Relaxed structures from a DFT study of these cases:
- a C vacancy near the interface of SiO2 on the polar faces of 4H-SiC
- a C vacancy with 4 N in place of 4 Si beside it near the interface of SiO2 on the polar faces of 4H-SiC

They can include metastable forms and reference structures, such as a clean host or a free molecule. Learned potentials proposed many of the starting structures, and made any amorphous part.

A periodic cell (C90H8N4O63Si116, charge +1, net moment 1 μB), relaxed in r2SCAN:
281
Lattice="11.0972 0 0 -0.4268 11.089 0 -0.8096 0.6209 25.9901" pbc="T T T"
C 4.051 4.636 0.521
C 3.159 7.629 0.647
C 4.927 1.633 0.655
C 6.149 6.866 0.721
C 8.267 9.03 0.717
C 10.838 0.115 0.78
C 7.953 1.045 0.752
C 1.873 2.384 0.779
C 10.004 3.054 0.81
C 7.026 3.896 0.798
C 0.964 5.305 0.758
C 9.178 6.072 0.843
C 0.174 8.29 0.834
C 5.297 9.816 0.799
C 2.305 10.563 0.776
Si 3.617 2.898 1.239
Si 2.747 5.856 1.192
Si 5.729 5.135 1.309
Si 7.027 10.322 1.282
Si 1.445 0.663 1.395
Si 6.588 2.179 1.355
Si 0.595 3.58 1.408
Si 8.73 4.322 1.413
Si 7.844 7.325 1.373
Si 4.868 8.086 1.352
Si 1.886 8.822 1.365
Si 9.972 9.503 1.397
Si 4.024 11.043 1.369
Si 9.624 1.367 1.515
Si -0.232 6.587 1.468
C 6.586 2.155 3.246
C 3.61 2.9 3.172
C 5.721 5.119 3.216
C 2.746 5.847 3.16
C 4.87 8.075 3.246
C 7.027 10.312 3.208
C 1.453 0.669 3.28
C 0.609 3.608 3.296
C 8.727 4.36 3.295
C -0.227 6.572 3.329
C 7.866 7.322 3.266
C 1.896 8.807 3.263
C 9.99 9.524 3.289
C 4.024 11.037 3.251
C 9.591 1.39 3.358
Si 5.301 3.393 3.841
Si 2.335 4.126 3.84
Si 6.162 0.43 3.857
Si 3.171 1.179 3.855
Si 8.286 2.635 3.909
Si 10.437 4.842 3.928
Si 7.427 5.596 3.883
Si 4.445 6.344 3.856
Si 1.493 7.074 3.886
Si 9.573 7.807 3.916
Si 6.582 8.578 3.861
Si 3.598 9.312 3.885
Si 0.61 10.03 3.908
Si 8.712 10.753 3.923
Si 0.2 1.893 3.952
C 6.16 0.419 5.745
C 5.304 3.39 5.739
C 3.168 1.174 5.754
C 0.188 1.891 5.843
C 8.278 2.631 5.801
C 2.342 4.12 5.764
C 10.435 4.842 5.821
C 7.431 5.596 5.791
C 4.456 6.348 5.782
C 1.496 7.074 5.798
C 9.576 7.809 5.805
C 6.58 8.577 5.774
C 3.601 9.315 5.79
C 0.614 10.034 5.817
C 8.705 10.758 5.816
Si 1.484 0.672 6.444
Si 9.553 1.397 6.422
Si 6.552 2.136 6.361
Si 3.622 2.877 6.375
Si 0.647 3.62 6.418
Si 8.71 4.354 6.412
Si 5.722 5.1 6.407
Si 2.766 5.831 6.421
Si -0.222 6.579 6.404
Si 7.853 7.335 6.392
Si 4.876 8.086 6.41
Si 1.909 8.81 6.428
Si 9.997 9.537 6.428
Si 6.99 10.294 6.429
Si 4.031 11.053 6.378
C 6.348 2.07 8.243
C 9.512 1.405 8.307
C 3.779 2.72 8.276
C 0.699 3.607 8.308
C 8.696 4.32 8.306
C 5.718 5.093 8.338
C 2.78 5.785 8.332
C -0.217 6.584 8.284
C 7.841 7.346 8.273
C 4.867 8.123 8.319
C 1.939 8.832 8.333
C 9.992 9.55 8.317
C 4.078 11.254 8.275
C 1.486 0.679 8.376
C 6.976 10.31 8.358
N 4.881 1.655 8.632
Si 10.056 3.099 8.881
Si 6.927 3.757 8.911
Si 1.054 5.343 8.944
Si 9.135 6.117 8.854
Si 6.142 6.845 8.922
Si 0.195 8.327 8.929
Si 8.264 9.072 8.933
Si -0.685 11.283 8.937
Si 7.757 0.971 8.971
Si 2.026 2.392 8.987
Si 4.042 4.487 8.986
Si 3.192 7.55 8.951
Si 5.244 9.896 8.992
Si 2.418 10.592 8.987
C 10.077 3.107 10.741
C 9.125 6.144 10.703
C 6.987 3.621 10.819
C 6.121 6.765 10.808
C 0.165 8.326 10.817
C 8.207 9.122 10.826
C -0.62 11.316 10.82
C 7.767 1.118 10.936
C 1.025 5.364 10.852
C 3.176 7.536 10.852
C 2.531 10.509 10.93
C 2.081 2.531 10.951
C 3.917 4.422 10.954
C 5.106 9.87 10.952
Si 8.749 4.359 11.128
Si 1.583 0.715 11.436
Si 5.731 4.975 11.425
Si -0.284 6.585 11.426
Si 7.831 7.318 11.42
Si 9.986 9.584 11.423
Si 9.606 1.463 11.497
N 6.931 2.269 11.542
Si 0.61 3.655 11.499
Si 2.725 5.832 11.501
Si 4.864 8.036 11.507
Si 1.891 8.784 11.453
Si 6.899 10.382 11.487
N 3.33 3.151 11.625
N 3.926 10.661 11.601
C 8.735 4.368 12.846
C 6.655 2.206 13.056
C 3.99 10.921 13.136
C 3.515 2.965 13.157
C 1.447 0.682 13.252
C 5.808 5.097 13.26
C -0.308 6.552 13.325
C 7.875 7.289 13.308
C 1.854 8.789 13.312
C 9.994 9.582 13.284
C 7.004 10.294 13.348
C 0.539 3.646 13.428
C 2.757 5.873 13.391
C 4.905 8.044 13.436
C 9.582 1.475 13.46
Si 5.314 3.401 13.742
Si 6.135 0.462 13.773
Si 3.159 1.146 13.768
Si 7.619 5.456 13.818
Si 8.354 2.906 13.883
Si 10.174 4.82 13.889
Si 4.535 6.288 13.937
Si 1.39 7.083 13.939
Si 9.574 7.837 13.866
Si 0.608 10.053 13.889
Si 8.711 10.804 13.949
Si 0.232 1.894 14.015
Si 2.21 4.216 14.038
Si 6.641 8.542 13.996
Si 3.534 9.197 14.03
C 8.682 4.426 15.172
O 5.958 0.648 15.384
O 3.047 1.057 15.421
O 5.375 3.48 15.396
H 1.224 7.154 15.386
O 4.803 6.078 15.544
O 9.535 7.975 15.49
O 0.72 10.246 15.523
O 6.993 8.591 15.619
O 8.721 10.558 15.575
O 0.514 1.688 15.658
O 1.978 4.442 15.657
O 3.325 8.94 15.65
Si 8.495 9.046 16.149
Si 1.649 0.577 16.168
H 8.646 4.454 16.257
Si 5.17 4.749 16.415
Si 6.169 0.8 16.996
H 10.421 1.71 17.092
Si 2.42 5.082 17.096
O 2.498 6.694 17.064
Si 3.075 8.213 17.106
O 7.434 1.783 17.233
O 3.884 4.44 17.341
O 6.312 5.071 17.504
O 6.004 10.409 17.63
O 4.863 1.493 17.678
O 8.828 9.009 17.699
O 4.532 8.169 17.778
O 1.376 11.504 17.763
O 9.987 1.461 17.918
O 2.043 9.042 18.035
Si 8.587 2.126 18.331
O 1.526 4.572 18.337
O 8.752 3.749 18.456
Si 5.611 9.097 18.525
O 8.981 6.481 18.628
Si 8.437 7.992 18.895
O 6.822 8.096 18.909
Si 1.512 10.31 18.9
Si 4.548 2.208 19.112
Si 5.901 4.996 19.121
O 2.985 2.582 19.285
O 5.478 3.471 19.405
Si 8.722 5.069 19.407
H 4.861 5.951 19.486
O 0.086 10.074 19.615
O 8.125 1.444 19.728
Si 1.882 3.689 19.669
O 4.986 9.614 19.906
O 7.229 5.242 20.009
O 2.568 10.601 20.111
O 4.984 1.155 20.241
O 0.516 2.988 20.184
O 9.089 8.571 20.24
O 9.788 4.863 20.596
Si 4.112 10.75 20.624
Si -0.987 9.705 20.779
O 2.424 4.638 20.894
Si 8.644 1.16 21.235
Si -0.54 3.599 21.27
O 9.236 10.982 21.257
O 9.493 2.472 21.693
O 1.048 6.697 21.765
O -0.214 9.037 22.041
O 7.339 0.924 22.185
Si 1.631 5.239 22.186
O 4.537 10.647 22.183
O 0.374 4.22 22.48
Si 0.195 7.655 22.756
Si 5.617 11.511 23.052
O 9.967 6.821 23.226
O 2.506 5.484 23.529
O 5.194 1.546 23.817
O 1.14 7.939 24.048
O 8.832 4.48 24.129
O 4.13 3.703 24.246
O 9.754 2.043 24.331
O 5.063 5.999 24.328
O 3.93 8.196 24.291
O 6.672 8.245 24.302
O 8.703 10.38 24.35
O 6.157 10.652 24.299
O 2.604 1.601 24.388
O 2.388 10.133 24.359
O -0.011 11.245 24.35
Si 9.592 5.899 24.495
Si 3.669 5.173 24.619
Si 4.073 2.201 24.753
Si 5.311 7.519 24.839
Si 2.434 8.575 24.781
Si 7.309 9.674 24.847
Si 1.488 11.331 24.921
Si 9.621 11.635 24.9
Si 8.791 3.134 25.064
O 7.436 2.15 25.344
O -0.095 5.679 25.315
O 8.554 6.784 25.386
H 0.972 3.018 25.675
H 6.251 4.512 25.693
H -0.657 8.858 25.729
H 4.458 10.442 25.696

A periodic cell (C90H8N4O63Si116, charge +2), relaxed in r2SCAN:
281
Lattice="11.0972 0 0 -0.4268 11.089 0 -0.8096 0.6209 25.9901" pbc="T T T"
C 4.056 4.638 0.522
C 3.164 7.631 0.646
C 4.93 1.635 0.656
C 6.153 6.868 0.721
C 8.271 9.031 0.718
C 10.842 0.116 0.78
C 7.957 1.046 0.752
C 1.877 2.386 0.78
C 10.008 3.055 0.81
C 7.03 3.898 0.799
C 0.968 5.307 0.757
C 9.182 6.074 0.844
C 0.178 8.292 0.835
C 5.301 9.817 0.8
C 2.309 10.565 0.777
Si 3.621 2.901 1.234
Si 2.752 5.858 1.186
Si 5.733 5.137 1.304
Si 4.872 8.088 1.348
Si 7.031 10.324 1.278
Si 1.449 0.664 1.391
Si 6.591 2.18 1.351
Si 0.599 3.582 1.404
Si 8.735 4.323 1.41
Si 7.848 7.327 1.369
Si 1.891 8.823 1.361
Si 9.976 9.505 1.393
Si 4.028 11.045 1.365
Si 9.629 1.369 1.512
Si -0.227 6.589 1.466
C 6.59 2.157 3.247
C 3.615 2.902 3.173
C 5.726 5.121 3.217
C 2.751 5.848 3.161
C 4.874 8.076 3.247
C 7.031 10.314 3.209
C 1.457 0.67 3.281
C 0.614 3.61 3.297
C 8.732 4.362 3.296
C -0.222 6.573 3.33
C 7.871 7.324 3.267
C 1.901 8.809 3.264
C 9.995 9.526 3.29
C 4.029 11.039 3.252
C 9.595 1.391 3.36
Si 3.175 1.181 3.848
Si 5.305 3.396 3.835
Si 2.339 4.128 3.835
Si 6.167 0.432 3.851
Si 0.204 1.895 3.947
Si 8.291 2.636 3.904
Si 10.442 4.844 3.924
Si 7.432 5.598 3.879
Si 4.449 6.345 3.851
Si 1.499 7.075 3.882
Si 9.578 7.808 3.912
Si 6.587 8.579 3.856
Si 3.603 9.313 3.879
Si 0.615 10.031 3.903
Si 8.717 10.754 3.918
C 6.165 0.422 5.75
C 5.309 3.393 5.741
C 3.172 1.175 5.755
C 0.193 1.892 5.844
C 8.283 2.633 5.804
C 2.347 4.122 5.764
C 10.441 4.843 5.823
C 7.436 5.598 5.792
C 4.461 6.349 5.784
C 1.501 7.075 5.799
C 9.582 7.81 5.806
C 6.585 8.578 5.774
C 3.606 9.317 5.792
C 0.618 10.035 5.818
C 8.71 10.758 5.817
Si 6.557 2.14 6.349
Si 1.487 0.672 6.437
Si 9.559 1.397 6.415
Si 3.625 2.879 6.364
Si 0.652 3.622 6.412
Si 8.716 4.356 6.406
Si 5.728 5.103 6.401
Si 2.772 5.833 6.415
Si -0.216 6.58 6.399
Si 7.859 7.337 6.387
Si 4.882 8.087 6.404
Si 1.913 8.811 6.422
Si 10.001 9.537 6.423
Si 6.997 10.294 6.422
Si 4.035 11.054 6.365
C 6.342 2.069 8.249
C 9.517 1.407 8.306
C 3.784 2.721 8.275
C 0.706 3.606 8.309
C 8.704 4.32 8.309
C 5.727 5.094 8.343
C 2.788 5.785 8.334
C -0.211 6.585 8.286
C 7.847 7.347 8.273
C 4.872 8.125 8.32
C 1.946 8.833 8.335
C 9.997 9.55 8.318
C 4.085 11.26 8.275
C 1.491 0.678 8.379
C 6.981 10.311 8.36
N 4.891 1.653 8.598
Si 9.142 6.12 8.85
Si 10.063 3.098 8.875
Si 6.938 3.763 8.902
Si 1.06 5.343 8.94
Si 6.148 6.849 8.919
Si 3.198 7.549 8.947
Si 0.2 8.328 8.925
Si 8.27 9.072 8.93
Si -0.682 11.282 8.933
Si 7.765 0.97 8.962
Si 2.031 2.391 8.98
Si 4.049 4.487 8.98
Si 5.25 9.895 8.981
Si 2.422 10.59 8.977
C 10.085 3.104 10.74
C 9.129 6.148 10.701
C 6.989 3.61 10.829
C 6.124 6.77 10.809
C 0.169 8.331 10.817
C 8.208 9.125 10.826
C -0.621 11.316 10.819
C 7.759 1.126 10.933
C 1.032 5.361 10.854
C 3.181 7.537 10.854
C 5.103 9.884 10.949
C 2.547 10.512 10.935
C 2.098 2.529 10.95
C 3.925 4.41 10.954
Si 8.768 4.366 11.125
Si 1.575 0.714 11.442
Si 5.738 4.984 11.433
Si -0.279 6.587 11.429
Si 7.835 7.322 11.422
Si 9.986 9.586 11.425
Si 9.61 1.467 11.5
N 6.941 2.281 11.541
Si 0.611 3.66 11.507
Si 2.725 5.835 11.508
Si 4.865 8.035 11.512
Si 1.888 8.775 11.459
Si 6.903 10.385 11.493
N 3.312 3.17 11.635
N 3.914 10.638 11.61
C 8.732 4.369 12.843
C 6.646 2.208 13.043
C 3.516 2.966 13.139
C 3.988 10.927 13.122
C 1.44 0.682 13.253
C 5.81 5.105 13.263
C -0.307 6.553 13.326
C 7.877 7.291 13.309
C 1.854 8.79 13.314
C 9.994 9.584 13.285
C 7.005 10.296 13.349
C 0.538 3.645 13.429
C 2.76 5.875 13.395
C 4.907 8.051 13.437
C 9.576 1.476 13.46
Si 5.313 3.413 13.744
Si 6.138 0.461 13.774
Si 3.147 1.147 13.77
Si 7.62 5.463 13.821
Si 8.357 2.913 13.887
Si 10.172 4.825 13.894
Si 4.537 6.294 13.947
Si 1.387 7.085 13.948
Si 9.574 7.84 13.871
Si 0.603 10.054 13.896
Si 0.228 1.895 14.024
Si 6.646 8.544 14.004
Si 3.528 9.19 14.04
Si 8.712 10.803 13.956
Si 2.198 4.229 14.054
C 8.682 4.429 15.173
O 5.953 0.658 15.377
O 3.046 1.06 15.417
O 5.366 3.484 15.392
H 1.222 7.157 15.393
O 4.809 6.082 15.547
O 9.537 7.977 15.492
O 0.721 10.25 15.524
O 6.998 8.592 15.621
O 8.724 10.557 15.577
O 0.518 1.693 15.659
O 1.967 4.449 15.664
O 3.322 8.944 15.653
Si 1.649 0.579 16.179
Si 8.5 9.047 16.16
H 8.645 4.451 16.258
Si 5.169 4.751 16.423
Si 6.171 0.805 17
H 10.435 1.74 17.119
Si 2.415 5.088 17.111
O 2.496 6.699 17.059
Si 3.076 8.217 17.119
O 7.44 1.783 17.224
O 3.878 4.441 17.337
O 6.313 5.067 17.505
O 6.003 10.409 17.62
O 4.865 1.501 17.674
O 8.835 9.012 17.706
O 4.537 8.17 17.773
O 1.378 11.507 17.768
O 9.985 1.459 17.925
O 2.043 9.049 18.036
Si 8.587 2.129 18.336
O 1.522 4.575 18.345
O 8.754 3.753 18.446
Si 5.614 9.1 18.526
O 8.984 6.483 18.625
Si 8.44 7.993 18.903
O 6.825 8.1 18.904
Si 1.511 10.313 18.912
Si 4.548 2.21 19.115
Si 5.906 4.997 19.128
O 2.986 2.585 19.28
O 5.477 3.474 19.405
Si 8.729 5.07 19.407
H 4.866 5.956 19.484
O 0.082 10.074 19.615
O 8.117 1.449 19.729
Si 1.883 3.687 19.679
O 4.984 9.617 19.901
O 7.236 5.243 20.009
O 2.567 10.603 20.118
O 4.986 1.154 20.239
O 0.518 2.983 20.19
O 9.089 8.571 20.247
O 9.797 4.863 20.591
Si 4.113 10.751 20.629
Si -0.988 9.708 20.785
O 2.427 4.639 20.898
Si 8.642 1.164 21.237
Si -0.537 3.6 21.275
O 9.235 10.987 21.255
O 9.489 2.476 21.693
O 1.05 6.701 21.766
O -0.212 9.042 22.044
O 7.339 0.925 22.187
Si 1.632 5.243 22.189
O 4.541 10.647 22.185
O 0.375 4.223 22.483
Si 0.197 7.659 22.756
Si 5.62 11.511 23.054
O 9.97 6.824 23.227
O 2.509 5.489 23.53
O 5.197 1.546 23.819
O 8.833 4.483 24.131
O 1.143 7.942 24.05
O 4.132 3.705 24.246
O 9.758 2.045 24.33
O 5.069 5.999 24.33
O 3.935 8.197 24.291
O 6.679 8.244 24.303
O 6.16 10.653 24.303
O 2.606 1.604 24.39
O 2.395 10.136 24.36
O 8.707 10.381 24.35
O -0.007 11.244 24.351
Si 9.595 5.901 24.494
Si 3.673 5.176 24.616
Si 4.075 2.203 24.75
Si 5.316 7.52 24.836
Si 2.439 8.576 24.777
Si 7.313 9.674 24.845
Si 1.492 11.332 24.918
Si 9.624 11.636 24.897
Si 8.794 3.136 25.061
O 7.44 2.151 25.346
O -0.091 5.677 25.317
O 8.561 6.787 25.389
H 0.977 3.019 25.675
H 6.256 4.514 25.693
H -0.652 8.859 25.729
H 4.462 10.444 25.696

A periodic cell (C90H8N4O63Si116, charge +3, net moment 1 μB), relaxed in r2SCAN:
281
Lattice="11.0972 0 0 -0.4268 11.089 0 -0.8096 0.6209 25.9901" pbc="T T T"
C 4.056 4.634 0.519
C 3.165 7.626 0.644
C 4.93 1.631 0.655
C 6.154 6.865 0.719
C 8.273 9.027 0.715
C 10.843 0.113 0.778
C 7.958 1.041 0.75
C 1.878 2.382 0.779
C 10.008 3.051 0.809
C 7.03 3.894 0.798
C 0.969 5.302 0.753
C 9.183 6.07 0.841
C 0.179 8.288 0.833
C 5.301 9.813 0.799
C 2.31 10.561 0.775
Si 3.622 2.897 1.225
Si 2.752 5.854 1.178
Si 6.591 2.176 1.344
Si 5.733 5.134 1.296
Si 4.872 8.083 1.341
Si 7.033 10.32 1.269
Si 1.449 0.659 1.384
Si 0.599 3.579 1.398
Si 8.736 4.319 1.404
Si 7.849 7.323 1.363
Si 1.893 8.819 1.354
Si 9.977 9.501 1.386
Si 4.028 11.041 1.358
Si 9.63 1.364 1.506
Si -0.227 6.585 1.46
C 6.59 2.153 3.249
C 3.615 2.898 3.175
C 5.726 5.117 3.216
C 2.751 5.844 3.161
C 4.875 8.072 3.246
C 7.032 10.309 3.207
C 1.457 0.666 3.28
C 0.614 3.606 3.297
C 8.732 4.358 3.296
C -0.221 6.569 3.328
C 7.871 7.32 3.264
C 1.901 8.805 3.263
C 9.995 9.521 3.287
C 4.029 11.035 3.254
C 9.595 1.387 3.359
Si 6.17 0.426 3.84
Si 3.173 1.177 3.837
Si 5.306 3.394 3.824
Si 2.339 4.125 3.826
Si 4.449 6.342 3.845
Si 6.588 8.574 3.849
Si 0.204 1.891 3.941
Si 8.293 2.633 3.896
Si 10.442 4.841 3.918
Si 7.433 5.595 3.872
Si 1.498 7.071 3.876
Si 9.579 7.803 3.906
Si 3.603 9.307 3.87
Si 0.614 10.025 3.897
Si 8.719 10.749 3.912
C 5.309 3.391 5.746
C 6.166 0.417 5.753
C 3.17 1.171 5.761
C 0.191 1.888 5.843
C 8.283 2.63 5.807
C 2.346 4.118 5.769
C 10.441 4.839 5.821
C 7.437 5.595 5.79
C 4.461 6.347 5.783
C 1.501 7.071 5.798
C 9.582 7.805 5.803
C 6.585 8.573 5.772
C 3.606 9.313 5.796
C 0.618 10.03 5.816
C 8.71 10.754 5.815
Si 6.56 2.138 6.322
Si 3.622 2.878 6.336
Si 4.034 11.047 6.336
Si 1.478 0.664 6.431
Si 9.559 1.39 6.412
Si 0.647 3.617 6.41
Si 8.717 4.356 6.402
Si 5.731 5.108 6.395
Si 2.772 5.833 6.413
Si -0.217 6.577 6.395
Si 7.861 7.333 6.383
Si 4.885 8.083 6.4
Si 1.909 8.805 6.418
Si 10.001 9.53 6.419
Si 7.002 10.284 6.417
C 9.511 1.402 8.305
C 6.329 2.062 8.262
C 3.798 2.702 8.292
C 0.707 3.601 8.307
C 8.701 4.315 8.307
C 5.726 5.097 8.341
C 2.788 5.779 8.332
C -0.21 6.58 8.283
C 7.847 7.343 8.271
C 4.871 8.126 8.319
C 1.947 8.831 8.332
C 9.997 9.545 8.316
C 4.088 11.272 8.289
C 1.484 0.672 8.377
C 6.984 10.304 8.36
N 4.886 1.651 8.502
Si 9.142 6.118 8.85
Si 10.061 3.093 8.877
Si 6.936 3.774 8.899
Si 1.058 5.34 8.941
Si 6.152 6.852 8.92
Si 3.198 7.546 8.948
Si 0.198 8.323 8.925
Si 8.274 9.063 8.931
Si -0.69 11.274 8.935
Si 7.771 0.953 8.963
Si 2.015 2.379 8.982
Si 4.055 4.499 8.98
Si 5.261 9.885 8.979
Si 2.406 10.587 8.973
C 10.084 3.101 10.74
C 9.129 6.141 10.7
C 6.98 3.606 10.817
C 6.125 6.768 10.808
C 0.172 8.327 10.815
C 8.211 9.117 10.826
C -0.621 11.312 10.82
C 7.762 1.12 10.935
C 2.092 2.529 10.947
C 3.92 4.41 10.949
C 1.029 5.359 10.851
C 3.181 7.534 10.853
C 2.55 10.521 10.926
C 5.102 9.884 10.951
Si 8.766 4.359 11.124
Si 1.575 0.715 11.445
Si 5.732 4.978 11.431
Si -0.28 6.581 11.43
Si 7.838 7.313 11.427
Si 9.99 9.579 11.43
Si 9.621 1.462 11.51
N 6.954 2.269 11.544
Si 0.61 3.657 11.504
Si 2.722 5.83 11.505
Si 4.865 8.018 11.519
Si 1.891 8.768 11.459
Si 6.916 10.371 11.504
N 3.329 3.147 11.623
N 3.921 10.616 11.612
C 8.727 4.36 12.841
C 6.648 2.196 13.037
C 3.52 2.957 13.146
C 3.996 10.927 13.106
C 1.443 0.677 13.251
C 5.81 5.095 13.257
C -0.307 6.547 13.325
C 7.879 7.282 13.311
C 1.857 8.789 13.31
C 9.998 9.576 13.286
C 0.539 3.641 13.424
C 2.761 5.869 13.39
C 4.91 8.043 13.436
C 7.011 10.285 13.352
C 9.581 1.469 13.463
Si 5.315 3.404 13.746
Si 6.15 0.449 13.781
Si 3.148 1.141 13.772
Si 7.619 5.453 13.822
Si 8.367 2.905 13.889
Si 10.174 4.816 13.89
Si 4.538 6.282 13.948
Si 1.39 7.077 13.946
Si 9.576 7.832 13.877
Si 0.604 10.049 13.9
Si 0.236 1.891 14.028
Si 2.202 4.219 14.048
Si 6.652 8.532 14.012
Si 3.53 9.17 14.046
Si 8.719 10.794 13.965
C 8.682 4.42 15.17
O 5.952 0.648 15.375
O 3.054 1.038 15.414
O 5.381 3.478 15.389
H 1.226 7.16 15.391
O 4.821 6.073 15.542
O 9.539 7.97 15.494
O 0.721 10.245 15.524
O 7.002 8.582 15.623
O 8.726 10.548 15.58
O 0.533 1.691 15.657
O 1.971 4.441 15.654
O 3.325 8.941 15.651
Si 1.655 0.569 16.186
Si 8.503 9.039 16.171
H 8.646 4.436 16.256
Si 5.177 4.744 16.427
Si 6.174 0.793 17.005
O 2.501 6.69 17.044
H 10.459 1.775 17.149
Si 2.417 5.078 17.106
Si 3.079 8.208 17.124
O 7.444 1.772 17.217
O 3.88 4.429 17.326
O 6.318 5.064 17.506
O 6.009 10.395 17.613
O 4.867 1.487 17.673
O 8.839 9.004 17.713
O 4.543 8.16 17.767
O 1.383 11.498 17.771
O 9.987 1.451 17.924
O 2.044 9.041 18.034
Si 8.587 2.121 18.335
O 1.523 4.566 18.337
O 8.754 3.745 18.439
Si 5.618 9.089 18.527
O 8.986 6.473 18.621
Si 8.443 7.98 18.909
O 6.828 8.089 18.905
Si 1.511 10.302 18.917
Si 4.55 2.2 19.115
Si 5.911 4.987 19.132
O 2.988 2.58 19.272
O 5.485 3.462 19.395
Si 8.732 5.06 19.404
H 4.867 5.943 19.486
O 0.079 10.064 19.611
O 8.114 1.439 19.725
Si 1.885 3.679 19.674
O 4.983 9.61 19.896
O 7.242 5.232 20.011
O 2.566 10.591 20.122
O 4.982 1.146 20.241
O 0.522 2.973 20.184
O 9.092 8.557 20.253
O 9.803 4.853 20.585
Si 4.112 10.742 20.629
Si -0.988 9.7 20.785
O 2.428 4.633 20.891
Si 8.643 1.156 21.232
Si -0.534 3.589 21.27
O 9.233 10.978 21.252
O 9.491 2.467 21.689
O 1.053 6.695 21.764
O -0.207 9.04 22.045
O 7.341 0.918 22.187
Si 1.632 5.236 22.182
O 4.543 10.634 22.185
O 0.377 4.215 22.479
Si 0.2 7.654 22.751
Si 5.622 11.502 23.05
O 9.972 6.82 23.224
O 2.51 5.48 23.526
O 5.197 1.535 23.819
O 1.143 7.936 24.05
O 8.829 4.481 24.131
O 4.143 3.7 24.249
O 9.757 2.041 24.329
O 5.072 5.994 24.33
O 3.938 8.193 24.289
O 6.684 8.237 24.302
O 8.71 10.374 24.35
O 6.161 10.648 24.305
O 2.605 1.604 24.392
O 2.399 10.133 24.36
O -0.006 11.24 24.35
Si 9.597 5.897 24.488
Si 3.675 5.171 24.607
Si 4.077 2.197 24.744
Si 5.319 7.516 24.829
Si 2.44 8.572 24.77
Si 7.316 9.668 24.838
Si 1.494 11.329 24.911
Si 9.625 11.632 24.89
Si 8.793 3.132 25.056
O 7.438 2.148 25.347
O -0.091 5.667 25.316
O 8.566 6.785 25.389
H 0.978 3.016 25.674
H 6.255 4.51 25.692
H -0.65 8.855 25.727
H 4.462 10.441 25.695
